Relaxed structures: P63/mmc Ti3AlC2(0001) on Fm-3m CdF2(110)

10 cells of Ti3AlC2(0001) on 4 of CdF2(110), with [1-100] along [001]; the film is strained by +1.2% and −0.8% in the plane and +0.0% along its normal. The learned potential PET-MAD placed the film on the substrate, for up to three pairs of terminations. DFT then relaxed up to 6 Å on each side of the interface, with the rest of the substrate held and the rest of the film rigid, and the same atoms of each slab alone.

The interface (20 Al, 40 C, 40 Cd, 80 F and 60 Ti atoms), relaxed in r2SCAN+rVV10:
240
Lattice="0 5.3784 0 -15.2126 0 0 0 0 50.4" pbc="T T F"
F -15.209 1.417 7.374
F -11.406 1.417 7.374
F -7.603 1.417 7.374
F -3.8 1.417 7.374
F -11.412 3.964 7.368
F -7.609 3.964 7.368
F -3.805 3.964 7.368
F -0.002 3.964 7.368
Cd -13.31 2.69 7.565
Cd -9.507 2.69 7.565
Cd -5.704 2.69 7.565
Cd -1.9 2.69 7.565
Cd -11.41 5.378 9.215
Cd -7.607 5.378 9.215
Cd -3.804 5.378 9.215
Cd -0.001 5.378 9.215
F -13.311 1.318 9.347
F -9.508 1.318 9.347
F -5.704 1.318 9.347
F -1.901 1.318 9.347
F -13.313 4.059 9.35
F -9.51 4.059 9.35
F -5.707 4.059 9.35
F -1.903 4.059 9.35
F -11.411 1.342 11.196
F -7.607 1.342 11.196
F -3.804 1.342 11.196
F -0.001 1.342 11.196
Cd -13.312 2.689 11.231
Cd -9.509 2.689 11.231
Cd -5.706 2.689 11.231
Cd -1.903 2.689 11.231
F -11.411 4.034 11.195
F -7.608 4.034 11.195
F -3.805 4.034 11.195
F -0.002 4.034 11.195
Cd -11.409 0 13.097
Cd -7.606 0 13.097
Cd -3.803 0 13.097
Cd 0 0 13.097
F -13.311 1.345 13.097
F -9.508 1.345 13.097
F -5.705 1.345 13.097
F -1.902 1.345 13.097
F -13.311 4.034 13.097
F -9.508 4.034 13.097
F -5.705 4.034 13.097
F -1.902 4.034 13.097
F -11.409 1.345 14.998
F -7.606 1.345 14.998
F -3.803 1.345 14.998
F 0 1.345 14.998
Cd -13.311 2.689 14.998
Cd -9.508 2.689 14.998
Cd -5.705 2.689 14.998
Cd -1.902 2.689 14.998
F -11.409 4.034 14.998
F -7.606 4.034 14.998
F -3.803 4.034 14.998
F 0 4.034 14.998
Cd -11.409 0 16.9
Cd -7.606 0 16.9
Cd -3.803 0 16.9
Cd 0 0 16.9
F -13.311 1.345 16.9
F -9.508 1.345 16.9
F -5.705 1.345 16.9
F -1.902 1.345 16.9
F -13.311 4.034 16.9
F -9.508 4.034 16.9
F -5.705 4.034 16.9
F -1.902 4.034 16.9
F -11.409 1.345 18.801
F -7.606 1.345 18.801
F -3.803 1.345 18.801
F 0 1.345 18.801
Cd -13.311 2.689 18.801
Cd -9.508 2.689 18.801
Cd -5.705 2.689 18.801
Cd -1.902 2.689 18.801
F -11.409 4.034 18.801
F -7.606 4.034 18.801
F -3.803 4.034 18.801
F 0 4.034 18.801
F -13.302 4.076 20.644
F -9.465 4.067 20.617
Cd -11.407 0.022 20.704
Cd -7.593 0.027 20.704
Cd -3.854 0.013 20.692
Cd 0 0.032 20.683
F -1.902 1.339 20.71
F -1.957 4.074 20.676
F -13.277 1.38 20.779
F -9.571 1.37 20.763
F -5.728 1.371 20.777
F -5.71 4.029 20.799
Cd -1.991 2.735 22.488
Cd -13.489 2.848 22.513
Cd -9.458 2.825 22.492
F -3.794 1.396 22.638
F -7.685 1.441 22.666
F -0.05 1.494 22.697
Cd -5.714 2.719 22.72
F -0.266 4.134 22.694
F -7.568 4.125 22.8
F -3.804 4.099 22.803
F -10.339 4.874 22.853
F -11.489 2.082 23.027
F -13.079 4.982 23.038
Cd -8.452 0.176 24.391
Cd -2.936 0.183 24.386
Cd -14.911 0.116 24.465
Cd -11.615 0.273 24.53
F -5.674 1.734 24.727
F -5.671 4.806 25.422
F -13.294 2.903 25.501
F -10.267 2.919 25.544
F -1.08 2.883 25.526
F -7.559 3.012 25.513
F -3.784 3.017 25.502
Ti -5.684 1.925 26.701
Ti -14.803 1.974 26.819
Ti -11.767 1.985 26.834
Ti -8.745 1.981 26.819
Ti -2.621 1.978 26.815
Ti -13.283 4.616 26.834
Ti -10.227 4.615 26.844
Ti -7.164 4.575 26.826
Ti -4.202 4.567 26.831
Ti -1.139 4.613 26.824
C -7.185 1.042 27.801
C -4.18 1.038 27.798
C -1.113 1.044 27.851
C -13.288 1.053 27.858
C -10.249 1.052 27.865
C -14.813 3.741 27.877
C -11.764 3.747 27.892
C -8.725 3.731 27.908
C -5.682 3.672 27.891
C -2.635 3.724 27.902
Ti -5.682 0.148 29.149
Ti -2.646 0.146 29.148
Ti -8.716 0.149 29.151
Ti -14.809 0.153 29.151
Ti -11.768 0.157 29.156
Ti -13.29 2.834 29.172
Ti -10.244 2.83 29.173
Ti -7.2 2.815 29.159
Ti -4.162 2.812 29.158
Ti -1.118 2.827 29.165
C -14.81 1.938 30.449
C -8.721 1.932 30.449
C -5.682 1.928 30.438
C -2.642 1.931 30.447
C -13.289 4.631 30.448
C -10.243 4.632 30.448
C -7.2 4.625 30.441
C -4.162 4.625 30.441
C -1.12 4.63 30.444
C -11.767 1.94 30.451
Ti -13.288 1.035 31.513
Ti -10.245 1.035 31.513
Ti -7.203 1.035 31.513
Ti -4.16 1.035 31.513
Ti -1.118 1.035 31.513
Ti -14.809 3.724 31.513
Ti -11.767 3.724 31.513
Ti -8.724 3.724 31.513
Ti -5.682 3.724 31.513
Ti -2.639 3.724 31.513
Al -14.809 0.133 33.795
Al -11.767 0.133 33.795
Al -8.724 0.133 33.795
Al -5.682 0.133 33.795
Al -2.639 0.133 33.795
Al -13.288 2.823 33.795
Al -10.245 2.823 33.795
Al -7.203 2.823 33.795
Al -4.16 2.823 33.795
Al -1.118 2.823 33.795
Ti -13.288 1.034 36.077
Ti -10.245 1.034 36.077
Ti -7.203 1.034 36.077
Ti -4.16 1.034 36.077
Ti -1.118 1.034 36.077
Ti -14.809 3.724 36.077
Ti -11.767 3.724 36.077
Ti -8.724 3.724 36.077
Ti -5.682 3.724 36.077
Ti -2.639 3.724 36.077
C -14.809 1.934 37.153
C -11.767 1.934 37.153
C -8.724 1.934 37.153
C -5.682 1.934 37.153
C -2.639 1.934 37.153
C -13.288 4.623 37.153
C -10.245 4.623 37.153
C -7.203 4.623 37.153
C -4.16 4.623 37.153
C -1.118 4.623 37.153
Ti -14.811 0.141 38.44
Ti -11.768 0.141 38.44
Ti -8.726 0.141 38.44
Ti -5.683 0.141 38.44
Ti -2.641 0.141 38.44
Ti -13.29 2.83 38.44
Ti -10.247 2.83 38.44
Ti -7.205 2.83 38.44
Ti -4.162 2.83 38.44
Ti -1.119 2.83 38.44
C -13.289 1.036 39.72
C -10.246 1.036 39.72
C -7.204 1.036 39.72
C -4.161 1.036 39.72
C -1.119 1.036 39.72
C -14.81 3.726 39.72
C -11.767 3.726 39.72
C -8.725 3.726 39.72
C -5.682 3.726 39.72
C -2.64 3.726 39.72
Ti -14.81 1.936 40.805
Ti -11.768 1.936 40.805
Ti -8.725 1.936 40.805
Ti -5.683 1.936 40.805
Ti -2.64 1.936 40.805
Ti -13.289 4.625 40.805
Ti -10.247 4.625 40.805
Ti -7.204 4.625 40.805
Ti -4.162 4.625 40.805
Ti -1.119 4.625 40.805
Al -14.805 0.157 43.043
Al -11.763 0.157 43.043
Al -8.72 0.157 43.043
Al -5.678 0.157 43.043
Al -2.635 0.157 43.043
Al -13.284 2.847 43.043
Al -10.242 2.847 43.043
Al -7.199 2.847 43.043
Al -4.157 2.847 43.043
Al -1.114 2.847 43.043

The strained slab of P63/mmc Ti3AlC2(0001) alone (20 Al, 40 C and 60 Ti atoms), relaxed in r2SCAN+rVV10:
120
Lattice="0 5.3784 0 -15.2126 0 0 0 0 30.24" pbc="T T F"
Ti -14.818 1.936 7.014
Ti -11.775 1.936 7.014
Ti -8.733 1.936 7.014
Ti -5.69 1.936 7.014
Ti -2.648 1.936 7.014
Ti -13.296 4.625 7.014
Ti -10.254 4.625 7.014
Ti -7.211 4.625 7.014
Ti -4.169 4.625 7.014
Ti -1.126 4.625 7.014
C -13.296 1.033 8.029
C -10.254 1.033 8.029
C -7.211 1.033 8.029
C -4.169 1.033 8.029
C -1.126 1.033 8.029
C -14.818 3.723 8.029
C -11.775 3.723 8.029
C -8.733 3.723 8.029
C -5.69 3.723 8.029
C -2.648 3.723 8.029
Ti -14.817 0.139 9.357
Ti -11.775 0.139 9.357
Ti -8.732 0.139 9.357
Ti -5.69 0.139 9.357
Ti -2.647 0.139 9.357
Ti -13.296 2.828 9.357
Ti -10.254 2.828 9.357
Ti -7.211 2.828 9.357
Ti -4.169 2.828 9.357
Ti -1.126 2.828 9.357
C -14.817 1.931 10.634
C -11.775 1.931 10.634
C -8.732 1.931 10.634
C -5.69 1.931 10.634
C -2.647 1.931 10.634
C -13.296 4.62 10.634
C -10.254 4.62 10.634
C -7.211 4.62 10.634
C -4.169 4.62 10.634
C -1.126 4.62 10.634
Ti -13.296 1.03 11.704
Ti -10.254 1.03 11.704
Ti -7.211 1.03 11.704
Ti -4.169 1.03 11.704
Ti -1.126 1.03 11.704
Ti -14.818 3.719 11.704
Ti -11.775 3.719 11.704
Ti -8.732 3.719 11.704
Ti -5.69 3.719 11.704
Ti -2.647 3.719 11.704
Al -14.817 0.128 13.986
Al -11.775 0.128 13.986
Al -8.732 0.128 13.986
Al -5.69 0.128 13.986
Al -2.647 0.128 13.986
Al -13.296 2.817 13.986
Al -10.254 2.817 13.986
Al -7.211 2.817 13.986
Al -4.169 2.817 13.986
Al -1.126 2.817 13.986
Ti -13.296 1.029 16.268
Ti -10.254 1.029 16.268
Ti -7.211 1.029 16.268
Ti -4.169 1.029 16.268
Ti -1.126 1.029 16.268
Ti -14.817 3.718 16.268
Ti -11.775 3.718 16.268
Ti -8.732 3.718 16.268
Ti -5.69 3.718 16.268
Ti -2.647 3.718 16.268
C -14.817 1.928 17.344
C -11.775 1.928 17.344
C -8.732 1.928 17.344
C -5.69 1.928 17.344
C -2.647 1.928 17.344
C -13.296 4.618 17.344
C -10.254 4.618 17.344
C -7.211 4.618 17.344
C -4.169 4.618 17.344
C -1.126 4.618 17.344
Ti -14.819 0.136 18.631
Ti -11.777 0.136 18.631
Ti -8.734 0.136 18.631
Ti -5.692 0.136 18.631
Ti -2.649 0.136 18.631
Ti -13.298 2.825 18.631
Ti -10.255 2.825 18.631
Ti -7.213 2.825 18.631
Ti -4.17 2.825 18.631
Ti -1.128 2.825 18.631
C -13.297 1.031 19.911
C -10.255 1.031 19.911
C -7.212 1.031 19.911
C -4.17 1.031 19.911
C -1.127 1.031 19.911
C -14.818 3.72 19.911
C -11.776 3.72 19.911
C -8.733 3.72 19.911
C -5.691 3.72 19.911
C -2.648 3.72 19.911
Ti -14.819 1.931 20.996
Ti -11.776 1.931 20.996
Ti -8.734 1.931 20.996
Ti -5.691 1.931 20.996
Ti -2.649 1.931 20.996
Ti -13.297 4.62 20.996
Ti -10.255 4.62 20.996
Ti -7.212 4.62 20.996
Ti -4.17 4.62 20.996
Ti -1.127 4.62 20.996
Al -14.814 0.152 23.234
Al -11.771 0.152 23.234
Al -8.729 0.152 23.234
Al -5.686 0.152 23.234
Al -2.644 0.152 23.234
Al -13.292 2.841 23.234
Al -10.25 2.841 23.234
Al -7.207 2.841 23.234
Al -4.165 2.841 23.234
Al -1.122 2.841 23.234
